Relaxed structures from a DFT study of S substituting for Cu at the (101)[010] symmetric tilt grain boundary in θ-CuAl2

They can include metastable forms and reference structures, such as a clean host or a free molecule. Learned potentials proposed many of the starting structures, and made any amorphous part.

A periodic cell (Al112Cu55S), relaxed in r2SCAN with the first 28 atoms held:
168
Lattice="9.0021 -3.8423 0 6.0014 7.6847 0 0 0 26.5595" pbc="T T T"
Cu 6.043 -1.487 0
Al 4.078 0.1 0
Al 10.079 0.101 0
Al 1.006 0.968 0
Al 7.007 0.969 0
Cu 3.042 2.355 0
Cu 9.043 2.356 0
Al 7.079 3.943 0
Al 13.08 3.943 0
Al 4.006 4.811 0
Al 10.007 4.811 0
Cu 6.042 6.198 0
Al 8.067 -1.391 1.569
Al 5.066 2.451 1.569
Al 11.068 2.452 1.569
Al 8.067 6.294 1.569
Cu 8.968 -3.787 1.955
Cu 5.968 0.055 1.955
Cu 11.969 0.055 1.955
Cu 8.968 3.897 1.955
Cu 8.968 -3.787 24.604
Cu 5.968 0.055 24.604
Cu 11.969 0.055 24.604
Cu 8.968 3.897 24.604
Al 8.067 -1.391 24.991
Al 5.066 2.451 24.991
Al 11.068 2.452 24.991
Al 8.067 6.294 24.991
Al 2.102 1.587 2.359
Al 8.105 1.585 2.365
Al 5.1 5.429 2.36
Al 11.101 5.431 2.362
Al 3.964 0.083 3.49
Al 9.97 0.073 3.496
Al 6.961 3.925 3.494
Al 12.968 3.921 3.502
Cu 9.004 -2.259 3.805
Cu 6 1.589 3.801
Cu 12.006 1.586 3.804
Cu 9 5.432 3.808
Al 6.958 -0.764 4.161
Al 3.96 3.084 4.164
Al 9.963 3.082 4.162
Al 6.956 6.923 4.17
Al 8.042 1.573 5.34
Al 2.05 1.585 5.351
Al 5.049 5.434 5.362
Al 11.055 5.428 5.357
Cu 3.003 -0.753 5.68
Cu 9.004 -0.776 5.683
Cu 6 3.081 5.684
Cu 12.008 3.079 5.69
Al 8.054 -3.119 6.035
Al 5.049 0.742 6.023
Al 11.053 0.727 6.016
Al 8.037 4.596 6.03
Al 9.921 3.04 7.12
Al 6.959 -0.762 7.196
Al 3.962 3.095 7.223
Al 6.977 6.922 7.232
Cu 9.008 0.732 7.544
Cu 3.017 0.747 7.566
Cu 6.009 4.589 7.558
Cu 12.022 4.578 7.577
Al 3.954 -1.571 7.877
Al 9.98 -1.593 7.896
Al 6.972 2.231 7.891
Al 12.966 2.228 7.913
Al 8.092 -3.077 9.078
Al 5.053 0.765 9.095
Al 11.053 0.758 9.104
Al 8.036 4.545 9.092
Cu 6 -1.545 9.424
Cu 3.02 2.266 9.44
Cu 9 2.222 9.471
Al 10.654 3.981 9.517
Cu 6.05 6.078 9.466
Al 8.05 -0.104 9.731
Al 5.104 3.67 9.723
Al 2.034 -0.042 9.751
Al 9.965 -1.606 10.906
Al 6.975 2.221 10.922
Al 3.857 -1.444 11.006
Al 13.137 2.06 10.967
Cu 6.045 -0.052 11.334
Cu 3.076 3.758 11.337
Cu 6.099 7.618 11.345
Al 7.196 -2.23 11.63
S 11.582 3.672 11.572
Al 9.804 1.142 11.671
Al 4.013 1.422 11.725
Al 7.189 5.238 11.669
Al 8.181 2.928 13.141
Cu 9.017 -2.4 13.317
Al 5.119 -1.005 13.332
Al 11.086 -1.03 13.306
Al 2.022 -0.101 13.332
Cu 12.023 1.442 13.34
Cu 6.051 1.503 13.287
Cu 9.068 5.318 13.314
Al 5.244 6.538 13.328
Al 7.963 -0.112 13.499
Al 4.985 3.716 13.453
Al 11.085 3.779 13.928
Al 7.046 -2.397 14.937
Al 3.987 1.383 14.895
Al 9.955 1.351 14.878
Al 7.013 5.224 14.919
Cu 6.047 -0.018 15.3
Cu 3.049 3.758 15.298
Cu 9.019 3.785 15.262
Cu 6.083 7.616 15.293
Al 6.974 2.275 15.562
Al 3.927 -1.564 15.691
Al 9.926 -1.586 15.666
Al 12.918 2.261 15.658
Al 2.053 -0.087 16.832
Al 8.056 -0.076 16.802
Al 5.078 3.736 16.798
Al 11.047 3.761 16.841
Cu 6.021 -1.583 17.136
Cu 3.023 2.244 17.143
Cu 9.013 2.254 17.112
Cu 6.014 6.083 17.135
Al 8.059 -3.097 17.494
Al 5.063 0.765 17.506
Al 11.056 0.759 17.478
Al 8.06 4.595 17.508
Al 3.976 -1.587 18.675
Al 9.97 -1.59 18.677
Al 12.969 2.246 18.674
Al 6.974 2.255 18.667
Cu 3.003 0.754 19.015
Cu 9.011 0.756 18.997
Cu 6.009 4.591 19.009
Cu 12.014 4.597 19.015
Al 6.964 -0.739 19.346
Al 9.967 3.091 19.344
Al 3.971 3.093 19.353
Al 6.967 6.93 19.357
Al 8.052 -3.094 20.535
Al 5.051 0.747 20.538
Al 11.05 0.748 20.528
Al 8.057 4.58 20.535
Cu 3.007 -0.756 20.88
Cu 9.003 -0.75 20.875
Cu 6.006 3.088 20.881
Cu 12.01 3.087 20.878
Al 2.045 1.592 21.213
Al 8.048 1.596 21.205
Al 5.047 5.433 21.211
Al 11.05 5.433 21.213
Al 6.96 -0.753 22.392
Al 3.959 3.085 22.392
Al 9.961 3.089 22.393
Al 6.962 6.928 22.394
Cu 9.001 -2.251 22.755
Cu 6.003 1.594 22.762
Cu 12 1.592 22.757
Cu 9.002 5.432 22.757
Al 3.966 0.084 23.07
Al 9.966 0.083 23.068
Al 6.967 3.928 23.07
Al 12.966 3.928 23.069
Al 2.099 1.585 24.197
Al 8.104 1.588 24.201
Al 5.099 5.432 24.201
Al 11.1 5.432 24.2

A periodic cell (Al112Cu55S), relaxed in r2SCAN with the first 28 atoms held:
168
Lattice="9.0021 -3.8423 0 6.0014 7.6847 0 0 0 26.5595" pbc="T T T"
Cu 6.043 -1.487 0
Al 4.078 0.1 0
Al 10.079 0.101 0
Al 1.006 0.968 0
Al 7.007 0.969 0
Cu 3.042 2.355 0
Cu 9.043 2.356 0
Al 7.079 3.943 0
Al 13.08 3.943 0
Al 4.006 4.811 0
Al 10.007 4.811 0
Cu 6.042 6.198 0
Al 8.067 -1.391 1.569
Al 5.066 2.451 1.569
Al 11.068 2.452 1.569
Al 8.067 6.294 1.569
Cu 8.968 -3.787 1.955
Cu 5.968 0.055 1.955
Cu 11.969 0.055 1.955
Cu 8.968 3.897 1.955
Cu 8.968 -3.787 24.604
Cu 5.968 0.055 24.604
Cu 11.969 0.055 24.604
Cu 8.968 3.897 24.604
Al 8.067 -1.391 24.991
Al 5.066 2.451 24.991
Al 11.068 2.452 24.991
Al 8.067 6.294 24.991
Al 2.101 1.588 2.362
Al 8.107 1.585 2.358
Al 5.104 5.428 2.358
Al 11.11 5.427 2.36
Al 3.965 0.081 3.486
Al 9.967 0.081 3.501
Al 6.97 3.919 3.487
Al 12.973 3.918 3.494
Cu 9.008 -2.256 3.807
Cu 6.007 1.59 3.795
Cu 12.008 1.583 3.803
Cu 9.006 5.427 3.798
Al 6.971 -0.756 4.164
Al 3.964 3.079 4.164
Al 9.966 3.08 4.16
Al 6.965 6.923 4.158
Al 8.062 1.577 5.349
Al 5.057 5.419 5.34
Al 11.058 5.419 5.335
Al 2.06 1.586 5.356
Cu 3.008 -0.774 5.674
Cu 9.02 -0.769 5.698
Cu 6.02 3.073 5.677
Cu 12.011 3.071 5.68
Al 8.057 -3.108 6.018
Al 5.043 0.741 5.997
Al 11.07 0.726 6.027
Al 8.072 4.565 6.019
Al 6.941 -0.768 7.146
Al 3.978 3.069 7.206
Al 9.976 3.076 7.213
Al 6.963 6.916 7.189
Cu 3.025 0.727 7.542
Cu 6.027 4.57 7.538
Cu 12.029 4.576 7.542
Cu 9.046 0.736 7.565
Al 3.984 -1.624 7.877
Al 9.986 -1.622 7.911
Al 6.993 2.241 7.877
Al 12.994 2.231 7.875
Al 5.08 0.733 9.038
Al 8.094 -3.128 9.077
Al 11.111 0.749 9.084
Al 8.077 4.562 9.091
Cu 6.038 -1.621 9.423
Cu 3.045 2.233 9.431
Cu 6.044 6.042 9.415
Cu 9.04 2.25 9.452
Al 7.905 0.008 9.62
Al 2.12 -0.245 9.666
Al 5.089 3.721 9.72
Al 11.06 3.725 9.725
Al 3.958 -1.625 10.948
Al 12.983 2.209 10.867
Al 6.925 2.285 10.939
Al 10.294 -1.981 11.042
Cu 5.998 -0.078 11.284
Cu 3.154 3.782 11.324
Cu 6.045 7.537 11.297
Cu 9.052 3.776 11.35
Al 6.783 -2.726 11.571
Al 10.174 1.566 11.642
Al 4.096 1.449 11.665
Al 6.968 5.22 11.735
S 8.814 -0.438 11.824
Al 5.21 -1.097 13.303
Al 1.751 -0.012 13.319
Cu 6.036 1.427 13.312
Cu 12.025 1.462 13.304
Al 2.253 2.772 13.349
Al 8.063 2.863 13.335
Al 13.969 2.99 13.286
Cu 9.01 5.406 13.295
Al 5.029 3.741 13.379
Al 10.926 3.736 13.45
Al 8.08 0.002 14.046
Al 3.976 1.346 14.943
Al 6.966 5.302 14.86
Al 6.982 -2.473 15.001
Al 10.075 1.506 14.951
Cu 6 -0.062 15.329
Cu 3.097 3.807 15.307
Cu 9.015 3.851 15.295
Cu 6.029 7.662 15.256
Al 9.913 -1.579 15.632
Al 3.924 -1.553 15.652
Al 6.916 2.27 15.695
Al 12.935 2.287 15.666
Al 2.037 -0.066 16.8
Al 5.056 3.766 16.838
Al 11.043 3.781 16.807
Al 8.031 -0.085 16.893
Cu 3 2.261 17.137
Cu 9.014 2.27 17.135
Cu 6.015 6.105 17.126
Cu 5.991 -1.581 17.177
Al 8.053 -3.08 17.507
Al 5.042 0.767 17.549
Al 11.047 0.759 17.496
Al 8.047 4.623 17.501
Al 3.953 -1.584 18.692
Al 9.958 -1.578 18.671
Al 6.972 2.267 18.686
Al 12.964 2.255 18.681
Cu 2.989 0.765 19.018
Cu 9.004 0.772 19.03
Cu 5.998 4.61 19.012
Cu 12 4.594 19.027
Al 6.946 -0.74 19.389
Al 3.958 3.102 19.358
Al 9.96 3.105 19.358
Al 6.961 6.946 19.352
Al 8.043 -3.094 20.544
Al 5.035 0.756 20.548
Al 11.047 0.753 20.542
Al 8.041 4.599 20.54
Cu 2.994 -0.747 20.887
Cu 9.005 -0.75 20.882
Cu 6.002 3.1 20.884
Cu 11.998 3.091 20.889
Al 2.039 1.599 21.215
Al 8.04 1.599 21.222
Al 5.041 5.44 21.216
Al 11.039 5.44 21.223
Al 6.957 -0.748 22.395
Al 3.961 3.088 22.399
Al 9.956 3.091 22.4
Al 6.953 6.933 22.396
Cu 8.995 -2.247 22.76
Cu 5.997 1.596 22.76
Cu 11.999 1.592 22.761
Cu 8.996 5.44 22.764
Al 3.964 0.09 23.073
Al 9.96 0.088 23.076
Al 6.962 3.931 23.076
Al 12.965 3.926 23.076
Al 2.094 1.592 24.202
Al 8.094 1.592 24.201
Al 5.097 5.431 24.202
Al 11.1 5.433 24.202

A periodic cell (Al112Cu55S), relaxed in r2SCAN with the first 28 atoms held:
168
Lattice="9.0021 -3.8423 0 6.0014 7.6847 0 0 0 26.5595" pbc="T T T"
Cu 6.043 -1.487 0
Al 4.078 0.1 0
Al 10.079 0.101 0
Al 1.006 0.968 0
Al 7.007 0.969 0
Cu 3.042 2.355 0
Cu 9.043 2.356 0
Al 7.079 3.943 0
Al 13.08 3.943 0
Al 4.006 4.811 0
Al 10.007 4.811 0
Cu 6.042 6.198 0
Al 8.067 -1.391 1.569
Al 5.066 2.451 1.569
Al 11.068 2.452 1.569
Al 8.067 6.294 1.569
Cu 8.968 -3.787 1.955
Cu 5.968 0.055 1.955
Cu 11.969 0.055 1.955
Cu 8.968 3.897 1.955
Cu 8.968 -3.787 24.604
Cu 5.968 0.055 24.604
Cu 11.969 0.055 24.604
Cu 8.968 3.897 24.604
Al 8.067 -1.391 24.991
Al 5.066 2.451 24.991
Al 11.068 2.452 24.991
Al 8.067 6.294 24.991
Al 2.102 1.584 2.36
Al 8.103 1.582 2.358
Al 5.104 5.423 2.358
Al 11.102 5.427 2.354
Al 3.963 0.069 3.487
Al 9.96 0.069 3.489
Al 6.962 3.906 3.49
Al 12.957 3.912 3.486
Cu 9.001 -2.271 3.804
Cu 6 1.572 3.798
Cu 11.997 1.575 3.796
Cu 8.998 5.414 3.798
Al 6.955 -0.776 4.164
Al 3.959 3.068 4.153
Al 9.949 3.064 4.161
Al 6.955 6.905 4.16
Al 2.053 1.566 5.339
Al 8.044 1.562 5.341
Al 5.04 5.401 5.339
Al 11.053 5.406 5.341
Cu 3.005 -0.792 5.67
Cu 9.002 -0.789 5.679
Cu 5.997 3.05 5.672
Cu 11.993 3.056 5.671
Al 8.038 -3.133 6.017
Al 5.056 0.704 6.015
Al 11.043 0.718 6.02
Al 8.049 4.545 6.016
Al 6.956 -0.793 7.217
Al 3.951 3.05 7.186
Al 9.955 3.053 7.209
Al 6.942 6.872 7.166
Cu 3.008 0.711 7.524
Cu 8.997 0.72 7.534
Cu 5.994 4.538 7.533
Cu 12.002 4.548 7.549
Al 3.976 -1.636 7.868
Al 9.959 -1.642 7.877
Al 6.954 2.2 7.873
Al 12.929 2.172 7.862
Al 8.043 -3.154 9.03
Al 8.037 4.568 9.045
Al 5.074 0.697 9.053
Al 11.025 0.697 9.085
Cu 3.03 2.219 9.398
Cu 8.993 2.216 9.43
Cu 5.975 6.012 9.402
Cu 6.034 -1.649 9.458
Al 2.039 -0.163 9.644
Al 8.056 -0.118 9.702
Al 5.009 3.703 9.742
Al 11.04 3.711 9.727
Al 9.979 -1.665 10.773
Al 3.99 -1.626 10.834
Al 6.926 2.231 10.877
Al 12.928 2.182 10.892
Cu 5.982 7.562 11.22
Cu 6.128 -0.072 11.319
Cu 8.958 3.828 11.263
Cu 2.955 3.737 11.357
Al 4.144 1.513 11.548
Al 10.193 1.726 11.599
Al 7.397 -2.151 11.701
Al 6.741 5.067 11.746
Al 2.137 -0.371 12.312
Al 5.065 -1.014 13.265
Al 10.517 -0.578 13.267
Cu 5.919 1.508 13.298
Cu 11.983 1.557 13.313
Al 8.069 2.828 13.273
Al 13.869 3.17 13.26
Al 4.836 3.749 13.326
Cu 9.001 5.279 13.271
Al 7.867 -0.043 13.484
Al 10.985 3.789 13.633
S 1.898 1.051 14.042
Al 6.886 5.229 14.814
Al 7.032 -2.337 14.936
Al 9.936 1.457 14.977
Al 4.038 1.571 15.008
Cu 5.975 -0.015 15.274
Cu 0.073 0.067 15.255
Cu 12.01 0.057 15.282
Cu 8.997 3.826 15.281
Al 3.893 -1.549 15.689
Al 6.906 2.324 15.664
Al 12.963 2.336 15.663
Al 9.877 -1.402 15.954
Al 5.048 3.844 16.806
Al 11.053 3.816 16.795
Al 2.094 -0.055 16.933
Al 7.916 0.035 16.886
Cu 6.051 6.171 17.097
Cu 5.992 -1.552 17.155
Cu 3.033 2.334 17.175
Cu 9.005 2.297 17.155
Al 8.073 -3.018 17.5
Al 5.039 0.787 17.526
Al 11.083 0.844 17.545
Al 8.056 4.646 17.492
Al 3.97 -1.557 18.7
Al 9.995 -1.55 18.739
Al 6.971 2.297 18.688
Al 13.015 2.317 18.67
Cu 9.011 0.8 19.042
Cu 6.027 4.649 18.998
Cu 12.012 4.629 19.02
Cu 3.03 0.811 19.069
Al 6.96 -0.724 19.387
Al 9.974 3.134 19.357
Al 3.984 3.155 19.367
Al 6.979 6.973 19.384
Al 8.053 -3.07 20.546
Al 8.048 4.629 20.547
Al 5.057 0.781 20.564
Al 11.052 0.78 20.553
Cu 3.019 -0.729 20.908
Cu 9.008 -0.724 20.895
Cu 6.01 3.126 20.881
Cu 12.013 3.117 20.882
Al 8.041 1.627 21.221
Al 5.049 5.464 21.212
Al 11.051 5.457 21.226
Al 2.053 1.616 21.25
Al 6.967 -0.733 22.402
Al 3.97 3.115 22.4
Al 9.966 3.107 22.397
Al 6.964 6.944 22.399
Cu 9.003 -2.235 22.765
Cu 6.003 1.613 22.765
Cu 12.003 1.614 22.763
Cu 9.007 5.447 22.772
Al 3.971 0.098 23.091
Al 9.971 0.097 23.084
Al 6.969 3.944 23.074
Al 12.975 3.941 23.073
Al 2.096 1.597 24.207
Al 8.098 1.597 24.199
Al 5.096 5.439 24.203
Al 11.104 5.436 24.206

A slab (Al112Cu55S), relaxed in r2SCAN with the first 28 atoms held:
168
Lattice="9.0021 -3.8423 0 6.0014 7.6847 0 0 0 38.04" pbc="T T F"
Cu 5.957 0.001 16.125
Cu 11.958 0.001 16.125
Cu 8.958 3.843 16.125
Cu 14.96 3.843 16.125
Al 8.061 -1.443 16.526
Al 5.061 2.399 16.526
Al 11.062 2.399 16.526
Al 8.061 6.241 16.526
Cu 6.03 -1.553 18.077
Al 4.078 0.04 18.078
Al 10.079 0.041 18.078
Al 1.004 0.894 18.084
Al 7.005 0.895 18.084
Cu 3.03 2.289 18.077
Cu 9.031 2.29 18.077
Al 7.079 3.883 18.078
Al 13.08 3.883 18.078
Al 4.005 4.737 18.084
Al 10.006 4.737 18.084
Cu 6.03 6.132 18.077
Al 8.042 -1.456 19.645
Al 5.041 2.386 19.645
Al 11.043 2.386 19.645
Al 8.042 6.228 19.645
Cu 5.951 -0.002 20.035
Cu 11.953 -0.001 20.035
Cu 8.952 3.841 20.035
Cu 14.954 3.84 20.035
Al 7.316 -2.098 6.497
Al 4.311 1.742 6.497
Al 10.318 1.746 6.495
Al 7.31 5.582 6.498
Cu 5.969 -0.026 6.761
Cu 11.971 -0.026 6.76
Cu 8.97 3.816 6.762
Cu 14.972 3.816 6.76
Al 3.99 -1.569 7.146
Al 9.994 -1.568 7.144
Al 6.991 2.274 7.145
Al 12.996 2.274 7.139
Al 2.009 -0.079 8.303
Al 8.012 -0.079 8.304
Al 5.01 3.764 8.303
Al 11.014 3.762 8.303
Cu 5.997 -1.62 8.651
Cu 2.996 2.223 8.653
Cu 8.998 2.222 8.652
Cu 5.996 6.065 8.653
Al 8.016 -3.144 9.005
Al 5.014 0.698 9.006
Al 11.016 0.698 9.005
Al 8.015 4.54 9.006
Al 3.955 -1.644 10.178
Al 9.956 -1.643 10.179
Al 6.955 2.199 10.179
Al 12.956 2.199 10.178
Cu 2.979 0.691 10.53
Cu 8.981 0.691 10.528
Cu 5.979 4.533 10.528
Cu 11.981 4.533 10.527
Al 6.945 -0.803 10.854
Al 3.943 3.04 10.854
Al 9.946 3.04 10.854
Al 6.944 6.882 10.854
Al 8.026 -3.156 12.044
Al 5.027 0.686 12.044
Al 11.028 0.687 12.045
Al 8.026 4.528 12.045
Cu 2.982 -0.812 12.396
Cu 8.984 -0.812 12.396
Cu 5.982 3.03 12.395
Cu 11.984 3.031 12.395
Al 2.025 1.538 12.721
Al 8.026 1.538 12.72
Al 5.024 5.38 12.719
Al 11.027 5.38 12.72
Al 6.939 -0.814 13.909
Al 3.939 3.029 13.91
Al 9.94 3.029 13.908
Al 6.938 6.87 13.908
Cu 8.983 -2.309 14.27
Cu 5.981 1.533 14.269
Cu 11.982 1.534 14.27
Cu 8.982 5.375 14.27
Al 3.95 0.02 14.591
Al 9.95 0.021 14.591
Al 6.948 3.863 14.591
Al 12.951 3.864 14.59
Al 2.083 1.532 15.72
Al 8.083 1.533 15.72
Al 5.082 5.374 15.719
Al 11.084 5.374 15.721
Al 11.083 5.375 20.448
Al 2.077 1.535 20.452
Al 8.08 1.534 20.451
Al 5.08 5.374 20.45
Al 3.947 0.032 21.577
Al 9.947 0.027 21.579
Al 6.949 3.869 21.575
Al 12.948 3.87 21.578
Cu 8.981 -2.305 21.893
Cu 5.984 1.533 21.896
Cu 11.981 1.532 21.894
Cu 8.985 5.376 21.889
Al 3.942 3.03 22.249
Al 9.943 3.032 22.25
Al 6.944 -0.811 22.253
Al 6.945 6.874 22.25
Al 2.031 1.532 23.436
Al 8.037 1.531 23.438
Al 5.038 5.372 23.428
Al 11.037 5.372 23.432
Cu 2.995 -0.814 23.769
Cu 8.988 -0.814 23.783
Cu 5.987 3.024 23.777
Cu 11.989 3.029 23.772
Al 8.034 -3.154 24.122
Al 5.036 0.683 24.121
Al 11.04 0.684 24.127
Al 8.038 4.524 24.105
Al 6.948 -0.807 25.32
Al 3.95 3.021 25.316
Al 9.948 3.038 25.306
Al 6.958 6.872 25.289
Cu 2.991 0.692 25.636
Cu 8.992 0.686 25.647
Cu 5.996 4.523 25.632
Cu 11.992 4.529 25.645
Al 9.957 -1.664 25.987
Al 3.96 -1.644 25.988
Al 6.961 2.183 25.991
Al 12.961 2.181 25.961
Al 11.05 0.681 27.142
Al 8.051 -3.15 27.152
Al 5.028 0.694 27.197
Al 8.056 4.545 27.158
Cu 6.006 -1.645 27.512
Cu 2.987 2.168 27.532
Cu 9.015 2.197 27.503
Cu 6.012 6.018 27.479
Al 2.029 -0.156 27.838
Al 5.026 3.675 27.843
Al 8.057 -0.18 27.872
Al 11.053 3.701 27.87
Al 3.967 -1.638 29.019
Al 6.975 2.18 29.011
Al 13.004 2.192 28.997
Al 9.971 -1.712 29.191
Cu 6.009 7.558 29.344
Cu 5.966 -0.135 29.411
Cu 2.971 3.721 29.36
Cu 8.996 3.734 29.374
Al 7.094 -2.402 29.694
Al 10.043 1.488 29.673
Al 6.992 5.299 29.722
Al 3.786 1.374 29.841
Al 8.009 0.05 30.825
Al 4.98 3.771 30.847
Al 11.091 3.809 30.882
Al 1.76 -0.115 31.186
Cu 5.947 1.482 31.244
Cu 12.048 1.506 31.223
Cu 9.045 5.277 31.254
Al 10.571 -0.434 31.541
Al 13.86 3.114 31.482
Al 7.628 3.249 31.505
Al 4.579 -0.578 31.556
S 0.339 -0.008 32.947

A slab (Al112Cu55S), relaxed in r2SCAN with the first 28 atoms held:
168
Lattice="9.0021 -3.8423 0 6.0014 7.6847 0 0 0 38.04" pbc="T T F"
Cu 5.957 0.001 16.125
Cu 11.958 0.001 16.125
Cu 8.958 3.843 16.125
Cu 14.96 3.843 16.125
Al 8.061 -1.443 16.526
Al 5.061 2.399 16.526
Al 11.062 2.399 16.526
Al 8.061 6.241 16.526
Cu 6.03 -1.553 18.077
Al 4.078 0.04 18.078
Al 10.079 0.041 18.078
Al 1.004 0.894 18.084
Al 7.005 0.895 18.084
Cu 3.03 2.289 18.077
Cu 9.031 2.29 18.077
Al 7.079 3.883 18.078
Al 13.08 3.883 18.078
Al 4.005 4.737 18.084
Al 10.006 4.737 18.084
Cu 6.03 6.132 18.077
Al 8.042 -1.456 19.645
Al 5.041 2.386 19.645
Al 11.043 2.386 19.645
Al 8.042 6.228 19.645
Cu 5.951 -0.002 20.035
Cu 11.953 -0.001 20.035
Cu 8.952 3.841 20.035
Cu 14.954 3.84 20.035
Al 7.315 -2.095 6.498
Al 4.313 1.747 6.497
Al 10.315 1.747 6.495
Al 7.312 5.587 6.497
Cu 5.969 -0.024 6.762
Cu 11.97 -0.024 6.761
Cu 8.969 3.819 6.762
Cu 14.971 3.819 6.761
Al 3.99 -1.567 7.146
Al 9.992 -1.566 7.145
Al 6.992 2.276 7.146
Al 12.993 2.276 7.143
Al 2.009 -0.077 8.304
Al 8.011 -0.077 8.305
Al 5.009 3.766 8.303
Al 11.012 3.764 8.303
Cu 5.996 -1.618 8.652
Cu 2.996 2.225 8.653
Cu 8.997 2.225 8.654
Cu 5.996 6.067 8.653
Al 8.015 -3.142 9.006
Al 5.014 0.701 9.006
Al 11.015 0.701 9.005
Al 8.014 4.543 9.006
Al 3.954 -1.641 10.179
Al 9.956 -1.641 10.178
Al 6.955 2.201 10.179
Al 12.956 2.201 10.178
Cu 2.978 0.693 10.528
Cu 8.98 0.693 10.529
Cu 5.979 4.535 10.528
Cu 11.981 4.535 10.527
Al 6.945 -0.802 10.855
Al 3.943 3.041 10.855
Al 9.946 3.041 10.855
Al 6.943 6.884 10.855
Al 8.026 -3.154 12.044
Al 5.026 0.688 12.044
Al 11.028 0.688 12.044
Al 8.026 4.531 12.044
Cu 2.982 -0.81 12.395
Cu 8.984 -0.81 12.396
Cu 5.983 3.032 12.396
Cu 11.984 3.033 12.396
Al 2.024 1.539 12.72
Al 8.025 1.538 12.721
Al 5.025 5.382 12.719
Al 11.027 5.382 12.72
Al 6.94 -0.813 13.91
Al 3.939 3.03 13.909
Al 9.941 3.029 13.909
Al 6.939 6.871 13.909
Cu 8.982 -2.309 14.269
Cu 5.981 1.534 14.27
Cu 11.983 1.534 14.27
Cu 8.983 5.376 14.269
Al 3.948 0.022 14.591
Al 9.949 0.022 14.591
Al 6.949 3.865 14.591
Al 12.951 3.864 14.591
Al 2.081 1.533 15.72
Al 8.082 1.534 15.72
Al 5.083 5.375 15.72
Al 11.084 5.375 15.72
Al 11.084 5.371 20.447
Al 2.075 1.535 20.451
Al 8.081 1.533 20.453
Al 5.079 5.377 20.45
Al 3.945 0.029 21.57
Al 9.949 0.027 21.584
Al 6.946 3.868 21.576
Al 12.95 3.869 21.579
Cu 8.981 -2.307 21.896
Cu 5.984 1.531 21.894
Cu 11.985 1.53 21.9
Cu 8.984 5.371 21.89
Al 6.943 6.873 22.246
Al 6.943 -0.814 22.257
Al 3.943 3.026 22.251
Al 9.943 3.026 22.252
Al 2.032 1.529 23.429
Al 8.037 1.532 23.443
Al 5.042 5.371 23.441
Al 11.036 5.365 23.433
Cu 2.988 -0.821 23.762
Cu 8.992 -0.815 23.789
Cu 5.989 3.026 23.778
Cu 11.993 3.02 23.78
Al 8.042 -3.163 24.12
Al 5.036 0.683 24.115
Al 11.042 0.679 24.129
Al 8.04 4.521 24.118
Al 6.946 -0.811 25.305
Al 3.955 3.027 25.308
Al 9.947 3.039 25.314
Al 6.954 6.865 25.316
Cu 2.986 0.677 25.619
Cu 11.998 4.521 25.638
Cu 8.997 0.692 25.66
Cu 6 4.528 25.651
Al 3.951 -1.663 25.983
Al 9.946 -1.673 25.991
Al 6.96 2.188 25.993
Al 12.96 2.178 25.996
Al 8.04 -3.159 27.183
Al 5.025 0.682 27.15
Al 11.03 0.674 27.188
Al 8.039 4.548 27.191
Cu 6.002 -1.656 27.495
Cu 3 2.175 27.48
Cu 9.004 2.207 27.526
Cu 6.005 6.021 27.537
Al 8.023 -0.153 27.843
Al 11.011 3.723 27.849
Al 2.029 -0.157 27.853
Al 5.021 3.655 27.851
Al 12.922 2.153 28.933
Al 9.941 -1.685 29.018
Al 3.961 -1.631 29.016
Al 6.968 2.197 29.044
Cu 5.972 -0.127 29.36
Cu 2.944 3.658 29.401
Cu 8.972 3.746 29.415
Cu 6.005 7.597 29.419
Al 7.045 -2.4 29.712
Al 3.904 1.354 29.709
Al 9.998 1.448 29.736
Al 6.956 5.338 29.804
Al 7.941 0.031 30.809
Al 4.961 3.786 30.873
Al 11.04 3.803 30.868
Al 1.895 0.037 31.1
Cu 11.977 1.457 31.223
Cu 5.955 1.5 31.252
Cu 9.017 5.346 31.277
Al 13.709 3.102 31.368
Al 4.668 -0.594 31.52
Al 10.62 -0.63 31.506
Al 7.593 3.307 31.548
S 1.397 1.438 32.822
